Relaxed surfaces of BiAlSn6O16 (P2)

Miller indices refer to the conventional cell with roughly a = 9.4 Å, b = 5.7 Å, c = 5.2 Å, beta = 90.1°. A slab's termination, or an adsorbate's site, needn't be the most stable one. Unless it was free, the lattice is the bulk crystal's, which may come from another functional.

A (100) slab with H added as an adsorbate (AlBiHO16Sn6, net moment 1 μB), relaxed in r2SCAN with the first 8 atoms held:
25
Lattice="5.1929 0 0 0 5.723 0 0 0 23.7357" pbc="T T F"
O 1.721 2.255 5.863
O 4.32 3.421 5.868
Sn 0.108 2.058 6.954
Sn 2.704 3.612 6.956
O 3.583 2.161 8.108
O 0.988 3.505 8.111
O 0.882 0.588 8.169
O 3.478 5.078 8.179
Sn 2.591 0.891 9.314
Sn 5.187 4.776 9.317
O 4.299 0.569 10.437
O 1.7 5.099 10.424
O 1.693 2.207 10.575
O 4.31 3.464 10.609
Sn 0.002 1.894 11.705
Sn 2.589 3.767 11.68
O 3.435 2.168 12.752
O 0.91 3.435 12.794
O 0.935 0.619 13.021
O 3.377 5.067 13.029
Al 2.653 0.857 13.724
Bi 5.185 4.834 14.258
O 4.082 1.08 14.911
O 1.835 0.306 15.28
H 2.287 0.268 16.124
